Relaxed point defects in Ca8Al8O19 (Cm)

Each is one defect in a periodic cell, named by the atoms that it adds and removes. Nearby atoms may have rearranged, and its site needn't be the most stable one. Unless it was free, the lattice is the bulk crystal's, which may come from another functional.

O in place of one Ca atom (Al24Ca23O58, charge +2), loosely relaxed in r2SCAN:
105
Lattice="-7.7813 0 7.4476 3.5153 7.2006 7.4614 -3.5153 7.2006 -7.4614" pbc="T T T"
Ca -3.699 9.139 -3.967
Ca -3.648 5.124 -3.799
O -1.81 8.757 -2.267
O -1.652 5.644 -2.194
O -5.375 8.983 -1.963
Al -1.817 3.636 -1.936
O -3.716 3.754 -1.899
Al -1.667 10.582 -1.91
O -5.884 5.959 -1.791
Al -9.548 7.091 -1.512
Al -1.916 7.198 -1.435
Al -5.262 7.431 -1.146
O -3.549 7.21 -0.845
Ca -7.391 5.144 -0.142
Ca -7.526 9.217 -0.078
O -1.758 10.41 -0.071
Ca -0.167 1.971 0.047
O -1.88 3.76 -0.049
O -8.623 7.131 -0.013
O -0.88 7.199 0.003
Ca -3.858 5.107 0.052
Ca -3.816 9.429 0.127
Ca -0.093 12.283 0.16
O -5.712 7.879 0.554
O -1.864 1.162 1.391
O -5.499 5.412 1.746
Al -9.076 7.162 1.686
Al -1.529 7.217 1.662
O -1.815 12.654 1.709
Al -5.723 3.521 1.823
O -0.132 3.651 1.814
O -7.629 3.752 1.814
Al -1.968 3.804 1.81
O -7.613 10.577 1.809
Al -1.981 10.745 1.8
Al -5.718 11.134 1.766
O -3.778 3.374 1.86
O -0.069 10.614 1.858
O -3.905 10.861 1.887
O -9.849 5.634 2.005
O -2.258 5.648 1.961
O -9.812 8.724 1.96
O -2.306 8.74 1.982
Al -5.822 7.073 2.131
O -7.543 7.192 2.597
O -0.059 7.205 2.666
Ca -3.909 5.107 3.619
Ca -3.813 9.275 3.634
O -5.783 10.658 3.601
Ca -3.861 1.939 3.735
O -1.913 3.513 3.697
O -5.783 3.583 3.671
O 1.694 3.693 3.697
Ca -0.259 5.199 3.729
Ca -7.677 9.194 3.727
O -1.988 10.816 3.733
Ca -7.663 5.141 3.779
Ca -0.137 9.211 3.767
Ca -3.767 12.373 3.906
O -5.732 1.453 5.234
O -5.672 12.756 5.216
O -2.087 5.532 5.282
Al -5.282 7.242 5.359
Al 2.077 7.241 5.408
O -1.732 8.66 5.436
Al -5.881 3.356 5.493
O -7.73 3.45 5.526
O -4.032 3.573 5.531
Al -5.816 10.837 5.505
O -7.711 10.948 5.521
Al -2.243 3.702 5.578
O -6.005 5.676 5.611
O -6.014 8.809 5.638
Al -2.019 10.524 5.572
O -3.906 10.642 5.56
O 0.749 6.083 5.666
O 1.486 8.841 5.664
O 0.486 4.633 5.843
Al -1.999 7.055 6.129
O -3.803 7.213 6.444
Ca -7.627 5.121 7.262
Ca -0.087 9.276 7.334
O -5.941 3.375 7.374
O -2.199 3.64 7.41
Ca -4.234 5.129 7.42
Ca -7.525 9.192 7.423
O -2.1 10.659 7.399
O -5.893 10.966 7.396
Ca -4.11 9.246 7.517
O -0.902 7.098 7.658
Al 0.756 6.875 8.885
O -5.888 5.536 8.993
O -5.772 8.702 9.009
Al -1.858 7.175 9.178
Al -6.017 3.524 9.265
O -2.721 5.686 9.3
O -2.534 8.76 9.324
Al -5.972 10.883 9.289
Al -6.122 7.13 9.681
O -0.421 7.082 10.202
Ca -4.093 5.097 11.048
Ca -4.119 9.213 11.001
O -6.03 10.684 11.121
O -5.177 7.107 11.192
O -4.26 7.038 13.84

O in place of one Ca atom (Al24Ca23O58, charge -2), relaxed in r2SCAN:
105
Lattice="-7.7813 0 7.4476 3.5153 7.2006 7.4614 -3.5153 7.2006 -7.4614" pbc="T T T"
Al -5.645 7.127 -5.198
Ca -3.545 5.13 -3.909
Ca -3.561 9.203 -3.9
O -4.635 7.155 -3.72
O -1.657 5.62 -2.209
O -1.664 8.739 -2.239
Al -1.856 3.584 -1.967
Al -5.127 7.172 -2.02
O -3.729 10.615 -1.951
Al -1.836 10.728 -1.973
O -3.726 3.751 -1.944
O -5.871 8.737 -1.785
O -5.745 5.61 -1.616
Al -9.505 7.185 -1.529
Al -1.941 7.188 -1.49
O -3.641 7.211 -1.016
Ca -7.464 5.137 -0.186
O -1.898 3.698 -0.1
Ca -7.378 9.23 -0.09
O -1.88 10.642 -0.118
Ca -0.065 12.34 -0.062
Ca -0.113 2.013 0.006
Ca -3.883 5.136 0.036
O -8.517 7.208 -0.041
O -0.957 7.184 -0.005
Ca -3.862 9.241 0.084
O -1.753 12.829 1.449
O -1.774 1.514 1.544
O -5.543 8.675 1.549
O -5.514 5.58 1.653
Al -9.033 7.182 1.653
Al -1.528 7.185 1.684
O -3.847 10.955 1.706
O -3.853 3.38 1.781
Al -5.737 3.54 1.765
Al -1.977 3.509 1.761
O -7.623 3.737 1.772
O -0.097 3.71 1.777
O -7.627 10.643 1.771
O -0.082 10.648 1.755
Al -1.98 10.9 1.77
Al -5.697 10.986 1.805
O -9.769 5.618 1.875
O -2.245 5.602 1.919
O -9.781 8.74 1.896
O -2.267 8.741 1.931
Al -5.8 7.161 2.379
O -7.582 7.165 2.672
O -0.069 7.181 2.707
O -2.021 3.405 3.629
O -5.787 3.668 3.625
Ca -3.806 5.073 3.55
Ca -3.813 9.474 3.556
O -5.835 10.657 3.609
O -1.951 10.943 3.618
Ca -7.725 5.119 3.734
Ca -0.215 5.104 3.723
Ca -7.683 9.232 3.737
Ca -0.272 9.258 3.727
Ca -3.977 1.972 3.756
O -5.718 1.551 5.219
O -1.919 5.578 5.217
Al -5.386 7.161 5.23
O -1.903 8.727 5.241
Al 2.118 7.197 5.253
O -5.815 12.782 5.334
Al -5.797 10.92 5.435
O -7.754 3.429 5.502
Al -5.855 3.538 5.49
Al -2.092 3.571 5.506
O -3.98 3.699 5.509
O -7.749 10.897 5.492
Al -2.132 10.941 5.466
O -6.099 5.58 5.614
O 1.423 5.615 5.587
O -6.127 8.696 5.615
O 1.397 8.765 5.601
O -3.972 10.64 5.558
Al -2.211 7.158 5.918
O -3.938 7.151 6.318
Ca -0.222 9.22 7.241
Ca -7.69 5.127 7.288
Ca -0.131 5.141 7.266
Ca -7.659 9.238 7.266
O -5.906 10.889 7.347
O -5.918 3.434 7.356
O -2.155 3.745 7.365
O -1.251 7.151 7.427
Ca -4.121 9.207 7.423
O -2.144 10.637 7.372
Ca -4.155 5.147 7.459
O -5.84 5.618 9.036
Al -1.756 7.148 9.146
O -5.786 8.735 9.05
Al -5.983 3.556 9.229
Al -5.988 10.789 9.21
O -2.632 5.651 9.298
O -2.523 8.723 9.362
Al -6.094 7.18 9.819
O -0.306 7.2 10.114
Ca -4.051 5.115 11.045
Ca -4.071 9.247 11
O -6.044 3.689 11.076
O -6.036 10.671 11.073
O -4.218 7.223 13.791

O in place of one Ca atom (Al24Ca23O58, charge -4), loosely relaxed in r2SCAN:
105
Lattice="-7.7813 0 7.4476 3.5153 7.2006 7.4614 -3.5153 7.2006 -7.4614" pbc="T T T"
Ca -3.55 5.155 -3.906
Ca -3.554 9.186 -3.824
O -1.64 8.729 -2.165
O -1.644 5.547 -2.103
Al -4.921 7.129 -2.056
Al -1.832 3.544 -1.99
O -3.719 10.655 -1.988
O -3.711 3.694 -1.948
Al -1.878 10.889 -1.926
O -5.763 5.56 -1.753
O -5.822 8.633 -1.794
Al -9.396 7.192 -1.532
Al -1.996 7.162 -1.464
O -3.627 7.185 -0.742
Ca -7.323 9.235 -0.16
O -1.896 3.544 -0.08
Ca -7.377 5.116 -0.144
O -1.84 10.691 -0.091
O -8.439 7.187 -0.026
O -0.902 7.163 -0.028
Ca -3.865 9.417 0.018
Ca -0.129 12.366 0.04
Ca -0.139 1.953 0.123
Ca -3.859 5.058 0.063
O -5.531 5.6 1.608
Al -1.514 7.161 1.632
O -5.526 8.722 1.587
Al -9.019 7.185 1.651
Al -1.981 10.9 1.747
O -3.846 3.323 1.793
Al -5.738 3.405 1.81
Al -1.943 3.517 1.822
O -7.61 3.708 1.756
O -0.075 3.75 1.766
O -9.767 5.628 1.845
O -2.264 5.583 1.849
O -7.621 10.639 1.77
O -0.068 10.622 1.752
Al -5.725 10.969 1.779
O -9.79 8.728 1.874
O -2.24 8.729 1.905
O -3.855 10.962 1.85
O -1.597 12.758 1.862
O -1.655 1.609 1.989
Al -5.815 7.175 2.35
O -7.585 7.174 2.697
O -0.051 7.163 2.652
Ca -3.831 5.073 3.525
Ca -3.818 9.282 3.505
O -5.783 3.675 3.635
Ca -0.212 9.235 3.64
O -5.782 10.698 3.626
O -1.999 10.88 3.64
O -2.013 3.55 3.676
Ca -7.712 5.088 3.739
Ca -0.146 5.143 3.737
Ca -7.737 9.276 3.742
Ca -3.836 12.405 3.719
Ca -3.722 1.927 3.778
O -1.984 5.675 5.098
O -5.558 1.54 5.21
Al -5.446 7.181 5.194
O -1.904 8.749 5.18
O -5.573 12.826 5.234
O 1.468 8.823 5.307
O 1.61 5.551 5.351
O -7.721 3.374 5.515
Al -5.814 3.471 5.472
O -3.947 3.747 5.505
Al -2.014 3.829 5.541
O -3.951 10.629 5.502
Al -5.828 10.838 5.464
Al -2.065 10.751 5.489
O -7.716 10.946 5.511
O -6.149 5.614 5.586
O -6.12 8.763 5.578
Al 1.959 7.194 5.775
Al -2.264 7.185 5.879
O -4.002 7.18 6.244
Ca -0.165 9.118 7.153
Ca -7.712 9.241 7.246
O -5.89 3.395 7.332
Ca -7.691 5.094 7.255
O -5.881 10.947 7.325
O -2.195 3.751 7.375
O -1.528 7.285 7.42
O 1.35 7.364 7.408
Ca -4.121 9.177 7.447
O -2.135 10.571 7.377
Ca -4.14 5.164 7.456
O -5.871 5.582 8.941
O -5.864 8.773 8.949
Al -1.84 7.163 9.1
Al 1.289 7.165 9.126
Al -5.975 3.57 9.208
Al -5.976 10.773 9.188
O -2.591 5.63 9.436
O -2.576 8.724 9.446
Al -6.031 7.175 9.756
O -0.291 7.175 9.96
O -6.007 10.741 11.036
O -6.02 3.636 11.058
Ca -4.169 5.2 11.121
Ca -4.153 9.143 11.101
O -4.081 7.208 13.743

O in place of one Ca atom (Al24Ca23O58, charge -3, atomic moments summing to 0.4 μB), loosely relaxed in r2SCAN:
105
Lattice="-7.7813 0 7.4476 3.5153 7.2006 7.4614 -3.5153 7.2006 -7.4614" pbc="T T T"
Ca -3.545 5.164 -3.884
Ca -3.557 9.18 -3.797
O -1.639 5.535 -2.078
O -1.634 8.738 -2.129
Al -1.828 3.53 -1.997
O -3.701 3.655 -1.951
Al -4.896 7.124 -2.035
O -3.711 10.693 -1.989
Al -1.876 10.926 -1.943
O -5.801 8.627 -1.789
O -5.731 5.55 -1.74
Al -9.404 7.189 -1.525
Al -1.985 7.158 -1.45
O -3.608 7.183 -0.712
Ca -7.307 9.224 -0.161
O -1.896 3.495 -0.089
Ca -7.357 5.124 -0.133
O -1.837 10.766 -0.102
O -8.451 7.185 -0.021
O -0.865 7.157 -0.022
Ca -3.849 9.435 0.011
Ca -0.121 1.949 0.135
Ca -3.861 5.05 0.064
Ca -0.078 12.364 0.063
O -5.522 5.611 1.612
Al -1.533 7.157 1.614
O -5.516 8.744 1.594
Al -9.009 7.185 1.66
O -0.057 10.621 1.745
Al -1.98 10.941 1.743
O -3.849 3.303 1.792
Al -5.741 3.386 1.816
Al -1.943 3.497 1.822
O -7.608 3.71 1.764
O -0.069 3.751 1.756
O -2.252 5.566 1.838
O -7.623 10.627 1.775
Al -5.723 10.955 1.778
O -3.851 10.981 1.849
O -9.751 5.623 1.857
O -9.793 8.724 1.88
O -2.232 8.734 1.884
O -1.566 12.78 1.869
O -1.637 1.602 2.005
Al -5.803 7.189 2.35
O -7.575 7.183 2.699
O -0.063 7.166 2.658
Ca -3.841 5.067 3.52
Ca -3.812 9.29 3.496
O -5.792 3.66 3.636
Ca -0.242 9.254 3.634
O -5.79 10.707 3.629
O -1.995 10.894 3.636
O -2.015 3.543 3.677
Ca -7.698 5.102 3.749
Ca -0.186 5.123 3.713
Ca -3.844 12.406 3.729
Ca -3.716 1.921 3.794
Ca -7.729 9.263 3.763
O -2.005 5.679 5.088
O -5.569 1.534 5.215
O 1.62 5.625 5.203
Al -5.451 7.187 5.203
O 1.51 8.747 5.196
O -1.927 8.751 5.173
O -5.584 12.829 5.236
O -7.723 3.357 5.515
Al -5.813 3.456 5.473
O -3.949 3.733 5.504
Al -2.016 3.843 5.542
O -3.951 10.646 5.5
Al -2.067 10.751 5.487
Al -5.826 10.85 5.466
O -7.722 10.976 5.51
O -6.153 5.614 5.59
O -6.127 8.772 5.591
Al -2.283 7.187 5.877
Al 1.929 7.186 5.857
O -4.016 7.18 6.264
Ca -7.708 5.067 7.234
Ca -0.198 9.122 7.161
Ca -7.747 9.267 7.224
O -5.892 3.397 7.338
O -5.878 10.942 7.333
O -2.194 3.754 7.374
Ca -4.134 5.148 7.445
O -1.531 7.281 7.411
O 1.303 7.371 7.436
Ca -4.12 9.19 7.431
O -2.138 10.561 7.381
O -5.824 5.594 8.98
O -5.82 8.764 8.989
Al -1.837 7.154 9.092
Al -5.974 3.51 9.213
Al 1.286 7.171 9.157
Al -5.968 10.819 9.199
O -2.613 5.636 9.433
O -2.604 8.7 9.451
Al -6.148 7.177 9.611
O -0.298 7.173 9.971
O -6.002 10.749 11.041
O -6.018 3.617 11.057
Ca -4.17 5.165 11.092
Ca -4.167 9.166 11.095
O -4.101 7.199 13.731

O in place of one Al atom (Al23Ca24O58, charge +1), loosely relaxed in r2SCAN:
105
Lattice="-7.7813 0 7.4476 3.5153 7.2006 7.4614 -3.5153 7.2006 -7.4614" pbc="T T T"
Al -5.547 7.175 -5.085
Ca -3.497 5.149 -3.871
Ca -3.392 9.226 -3.934
O -1.596 5.66 -2.315
O -1.607 8.766 -2.273
Al -5.178 7.217 -2.214
Al -1.806 3.555 -1.976
O -3.708 3.754 -1.977
O -3.723 10.62 -1.965
Al -1.82 10.805 -1.981
O -5.872 5.645 -1.788
O -5.9 8.78 -1.822
Al -1.957 7.201 -1.576
Al -9.554 7.126 -1.522
O -3.685 7.212 -1.227
O -1.911 3.752 -0.084
Ca -7.417 5.108 -0.134
Ca -3.898 5.134 -0.073
O -1.884 10.707 -0.128
Ca -0.129 12.359 -0.053
O -1.093 7.18 -0.02
Ca -7.477 9.199 -0.015
Ca -3.864 9.265 -0.023
O -8.617 7.126 0.087
O -1.673 1.492 1.545
O -8.647 6.483 1.466
O -5.547 8.561 1.454
O -5.722 5.51 1.598
Al -1.7 7.382 1.623
O -1.764 12.848 1.556
Al -1.932 3.292 1.745
O -9.784 5.669 1.704
O -3.805 3.428 1.765
Al -5.715 3.531 1.769
O -0.164 3.848 1.789
O -3.228 6.522 1.76
O -7.554 10.754 1.766
O -0.042 10.77 1.769
Al -1.954 10.892 1.768
Al -5.708 10.982 1.771
O -3.859 11.014 1.779
O -9.63 9.045 1.911
O -2.123 9.022 1.91
Al -4.98 7.026 2.01
O -0.247 7.098 2.617
Ca -7.771 9.226 3.536
O -2.023 3.471 3.595
Ca -3.771 5.06 3.644
Ca -3.792 9.309 3.559
O -5.766 10.646 3.601
O -2.004 11.013 3.642
O -5.764 3.659 3.65
Ca -7.631 5.136 3.652
Ca -0.24 9.266 3.679
Ca -3.997 2.009 3.82
Ca -0.189 5.109 3.796
O -4.836 7.184 3.754
Ca -3.96 12.382 3.777
O -1.942 5.624 5.215
Al 2.062 7.213 5.238
O -1.92 8.772 5.205
O -5.692 12.789 5.252
O -5.623 1.518 5.406
Al -5.384 7.198 5.395
O -7.723 3.427 5.5
Al -2.092 3.539 5.51
Al -5.843 3.626 5.525
O -3.973 3.739 5.535
O -3.972 10.633 5.502
Al -5.863 10.731 5.475
Al -2.091 10.791 5.48
O -7.732 10.934 5.482
O -6.147 5.64 5.584
O 1.393 5.644 5.646
O -6.14 8.746 5.627
O 1.395 8.805 5.559
Al -2.22 7.199 5.92
O -3.928 7.196 6.424
Ca -7.738 9.241 7.246
Ca -0.163 9.229 7.21
Ca -7.708 5.16 7.272
Ca -0.152 5.171 7.276
O -2.127 10.62 7.348
O -5.896 10.863 7.34
O -5.896 3.576 7.354
O -2.119 3.738 7.37
O -1.237 7.21 7.412
Ca -7.629 1.97 7.543
Ca -4.101 5.162 7.478
Ca -4.113 9.217 7.472
O -5.814 5.649 9.033
Al -1.73 7.225 9.112
O -5.908 8.728 9.051
Al -5.975 3.668 9.237
Al -5.977 10.654 9.189
O -4.12 10.858 9.236
O -2.474 5.68 9.403
O -2.492 8.765 9.399
Al -6.213 7.163 9.811
O -0.278 7.227 10.127
Ca -4.053 5.142 11.049
Ca -4.072 9.249 11.047
O -6.005 10.704 11.048
O -6.018 3.827 11.102
O -4.238 7.198 13.722

O in place of one Al atom (Al23Ca24O58, charge +3), loosely relaxed in r2SCAN:
105
Lattice="-7.7813 0 7.4476 3.5153 7.2006 7.4614 -3.5153 7.2006 -7.4614" pbc="T T T"
Ca -3.56 5.17 -3.807
Ca -3.565 9.231 -3.802
O -1.71 5.637 -2.171
O -1.711 8.761 -2.172
O -5.799 5.651 -2.068
O -5.797 8.748 -2.069
Al -1.826 3.558 -1.974
O -3.707 3.76 -1.952
Al -1.827 10.845 -1.973
O -3.707 10.641 -1.949
Al -2.014 7.199 -1.446
Al -5.49 7.2 -1.335
O -3.74 7.199 -0.935
Ca -7.532 5.142 -0.203
Ca -7.533 9.256 -0.206
O -1.868 3.631 -0.081
O -1.867 10.771 -0.081
O -0.973 7.2 -0.005
Ca -0.027 2.026 0.051
Ca -3.735 5.094 0.064
O -6.558 7.2 0.112
Ca -3.734 9.307 0.063
Ca -0.022 12.375 0.052
O -9.057 7.221 1.58
O -1.658 1.529 1.702
O -5.27 5.556 1.741
Al -1.468 7.2 1.689
O -5.267 8.843 1.741
O -1.65 12.873 1.705
O -3.819 3.328 1.755
Al -1.944 3.542 1.789
Al -5.699 3.638 1.763
O -0.029 3.678 1.788
O -7.619 3.832 1.764
Al -5.862 7.2 1.783
O -7.62 10.561 1.765
O -0.026 10.722 1.786
Al -5.699 10.76 1.763
Al -1.943 10.858 1.789
O -3.818 11.073 1.755
O -2.171 5.609 1.935
O -2.167 8.792 1.933
O -9.796 6.007 1.961
O -9.825 8.421 1.95
O 0.003 7.2 2.703
O -6.374 7.201 3.533
O -2.01 3.478 3.618
O -5.789 3.689 3.643
Ca -3.797 5.122 3.58
Ca -3.794 9.278 3.579
O -5.789 10.71 3.643
O -2.009 10.923 3.617
Ca -3.978 2.048 3.739
Ca -0.234 5.123 3.723
Ca -7.768 5.255 3.692
Ca -7.768 9.145 3.695
Ca -0.233 9.277 3.722
Ca -3.979 12.352 3.741
Al -5.715 7.2 5.221
O -1.885 5.576 5.265
Al 2.104 7.2 5.253
O -1.885 8.822 5.263
O -5.63 1.547 5.384
O -5.63 12.854 5.387
O -7.747 3.433 5.497
Al -2.083 3.532 5.471
Al -5.882 3.668 5.501
O -3.985 3.731 5.501
O 1.379 5.635 5.55
O 1.38 8.766 5.546
Al -5.882 10.73 5.501
O -3.985 10.668 5.501
Al -2.082 10.87 5.47
O -7.747 10.967 5.498
O -6.146 5.584 5.707
O -6.147 8.816 5.708
O -4.001 7.2 5.762
Al -2.219 7.2 5.798
Ca -0.269 5.133 7.181
Ca -0.268 9.267 7.18
O -2.155 3.634 7.341
Ca -7.765 5.13 7.281
Ca -7.767 9.27 7.28
O -2.154 10.765 7.34
O -5.914 3.484 7.383
Ca -4.066 5.196 7.358
O -1.366 7.201 7.382
Ca -4.063 9.202 7.356
O -5.913 10.915 7.384
O -5.708 5.651 9.053
Al -1.873 7.2 9.081
O -5.707 8.743 9.052
Al -5.94 3.787 9.208
Al -5.938 10.603 9.206
O -2.563 5.62 9.321
O -2.562 8.78 9.321
Al 1.211 7.2 9.403
Al -6.038 7.197 9.81
O -0.371 7.198 10.064
O -6.022 3.667 11.049
Ca -4.057 5.051 10.981
Ca -4.055 9.347 10.982
O -6.021 10.735 11.045
Al -2.765 7.2 13.042
O -4.281 7.2 13.868

O in place of one Al atom (Al23Ca24O58, charge -1), loosely relaxed in r2SCAN:
105
Lattice="-7.7813 0 7.4476 3.5153 7.2006 7.4614 -3.5153 7.2006 -7.4614" pbc="T T T"
Ca -3.655 5.135 -3.912
Ca -3.64 9.262 -3.902
O -1.623 5.661 -2.199
O -1.628 8.741 -2.199
Al -1.786 3.716 -1.984
O -5.804 5.664 -2.022
O -5.808 8.722 -1.97
Al -1.79 10.692 -1.977
O -3.7 3.818 -1.946
O -3.705 10.581 -1.941
Al -9.499 7.2 -1.557
Al -5.267 7.185 -1.563
Al -1.882 7.201 -1.455
O -3.629 7.198 -1.037
Ca -7.453 5.131 -0.2
Ca -7.453 9.274 -0.177
O -1.857 3.779 -0.087
O -8.519 7.203 -0.054
O -1.862 10.616 -0.084
Ca -0.153 2.036 0.011
O -0.942 7.199 0.037
Ca -0.155 12.36 0.017
Ca -3.774 5.154 0.077
Ca -3.79 9.244 0.079
O -5.647 5.771 1.129
O -5.645 8.736 1.243
O -1.868 1.528 1.594
O -1.852 12.897 1.597
Al -5.745 3.557 1.728
Al -9.049 7.198 1.652
Al -1.481 7.196 1.729
Al -5.743 10.82 1.734
O -3.843 3.538 1.764
Al -1.968 3.735 1.817
O -0.098 3.723 1.818
O -7.612 3.835 1.782
O -7.624 10.58 1.79
Al -1.969 10.639 1.817
O -0.097 10.668 1.814
O -3.833 10.875 1.764
O -9.889 5.698 1.926
O -9.885 8.699 1.934
O -2.223 5.639 1.972
O -2.239 8.745 1.966
Al -5.849 7.219 2.067
O -7.567 7.203 2.615
O -0.025 7.2 2.74
O -4.838 7.187 3.433
O -5.745 3.777 3.586
O -5.749 10.636 3.593
Ca -4.008 2.064 3.662
O -2.006 3.518 3.658
O -2 10.86 3.65
Ca -4.001 12.333 3.656
Ca -0.143 5.141 3.778
Ca -3.881 5.267 3.767
Ca -3.906 9.121 3.763
Ca -0.134 9.257 3.776
Ca -7.47 5.304 3.922
Ca -7.499 9.121 3.9
O -5.693 1.579 5.206
O -5.683 12.822 5.212
Al 2.143 7.197 5.266
O -1.83 5.666 5.377
O -1.824 8.736 5.38
O -7.745 3.43 5.498
Al -5.838 3.565 5.521
O -3.93 3.649 5.522
Al -2.077 3.601 5.505
O -3.928 10.742 5.517
Al -5.839 10.832 5.515
Al -2.076 10.785 5.497
O -7.748 10.974 5.502
O 1.419 5.622 5.625
O 1.426 8.775 5.62
O -5.953 5.388 5.744
O -5.957 9.007 5.729
Al -1.872 7.2 6.206
O -2.123 3.736 7.333
Ca -0.118 4.984 7.26
Ca -7.531 5.169 7.326
Ca -7.525 9.227 7.319
Ca -0.114 9.417 7.251
O -2.121 10.669 7.332
O -5.931 3.319 7.413
Ca -4.211 5.222 7.386
O -3.103 7.201 7.434
Ca -4.215 9.176 7.378
O -5.926 11.073 7.411
O -0.551 7.202 7.642
Al -1.973 7.198 8.979
Al 0.824 7.207 9.038
O -5.782 5.629 9.081
O -5.772 8.761 9.078
Al -5.972 3.437 9.263
Al -5.965 10.975 9.261
O -2.423 5.536 9.4
O -2.424 8.86 9.404
Al -6.04 7.197 9.838
O -0.478 7.201 10.193
Ca -4.06 5.06 10.984
Ca -4.066 9.346 10.985
O -6.049 3.645 11.094
O -6.046 10.756 11.087
O -4.193 7.196 13.804

O in place of one Al atom (Al23Ca24O58, charge -3), relaxed in r2SCAN:
105
Lattice="-7.7813 0 7.4476 3.5153 7.2006 7.4614 -3.5153 7.2006 -7.4614" pbc="T T T"
Al -5.676 7.197 -5.159
Ca -3.593 5.137 -3.911
Ca -3.592 9.255 -3.907
O -1.574 5.633 -2.173
Al -5.102 7.195 -2.201
O -1.574 8.758 -2.175
Al -1.82 3.621 -1.966
O -3.688 3.83 -1.95
O -3.689 10.564 -1.951
Al -1.82 10.781 -1.966
O -5.824 5.653 -1.802
O -5.825 8.737 -1.804
Al -9.487 7.196 -1.494
Al -1.907 7.196 -1.474
O -3.641 7.196 -1.091
Ca -7.449 5.11 -0.203
Ca -7.45 9.283 -0.208
O -1.871 3.728 -0.094
O -1.871 10.666 -0.094
Ca -0.141 2.038 0.024
Ca -3.838 5.15 0.043
O -8.482 7.197 0.012
O -0.966 7.197 0.04
Ca -3.838 9.244 0.039
Ca -0.138 12.356 0.028
O -1.736 1.563 1.631
O -1.735 12.834 1.628
O -5.46 5.662 1.683
Al -9.075 7.197 1.688
Al -1.533 7.197 1.732
O -5.456 8.737 1.689
O -3.837 3.43 1.761
Al -5.73 3.472 1.757
Al -1.975 3.632 1.792
O -7.617 3.803 1.781
O -0.083 3.755 1.799
O -7.617 10.588 1.778
O -0.085 10.637 1.799
Al -1.976 10.756 1.792
Al -5.729 10.916 1.756
O -3.837 10.964 1.76
O -2.245 5.608 1.927
O -9.825 5.662 1.928
O -9.826 8.733 1.926
O -2.245 8.786 1.925
Al -5.996 7.199 2.061
O -7.591 7.199 2.707
O -0.06 7.198 2.742
O -2.013 3.462 3.647
O -5.78 3.633 3.602
O -5.78 10.761 3.602
O -2.012 10.931 3.646
Ca -4.001 2.004 3.676
Ca -3.859 5.19 3.709
Ca -3.858 9.203 3.709
Ca -4.002 12.389 3.675
Ca -0.228 5.131 3.782
Ca -0.227 9.262 3.786
Ca -7.596 5.146 3.854
Ca -7.595 9.25 3.857
O -3.575 7.196 4.438
O -5.665 1.545 5.257
Al 2.127 7.196 5.273
O -5.665 12.848 5.257
O -1.82 5.485 5.433
O -1.82 8.909 5.433
O -7.762 3.345 5.493
Al -5.859 3.539 5.492
O -3.957 3.637 5.517
Al -2.074 3.577 5.518
O -3.958 10.757 5.518
Al -2.075 10.819 5.519
Al -5.859 10.857 5.492
O -7.762 11.05 5.494
O -6.047 5.366 5.622
O 1.423 5.614 5.592
O 1.423 8.776 5.593
O -6.048 9.028 5.623
Al -2.349 7.196 5.795
Ca -0.177 5.143 7.25
Ca -0.179 9.25 7.247
Ca -7.61 5.161 7.254
Ca -4.254 5.226 7.302
O -3.317 7.196 7.322
O -0.854 7.196 7.345
Ca -7.614 9.233 7.25
Ca -4.254 9.165 7.298
O -5.933 3.354 7.393
O -2.136 3.615 7.385
O -2.138 10.776 7.386
O -5.932 11.038 7.393
Al -1.965 7.197 8.736
O -5.799 5.632 9.05
O -5.801 8.769 9.052
Al -5.977 3.517 9.242
Al -5.977 10.862 9.243
O -2.455 5.59 9.343
O -2.457 8.801 9.346
Al -6.084 7.199 9.809
O -0.379 7.197 10.068
Ca -4.069 5.133 10.96
Ca -4.068 9.258 10.965
O -6.03 3.682 11.082
O -6.03 10.71 11.083
O -4.193 7.196 13.82
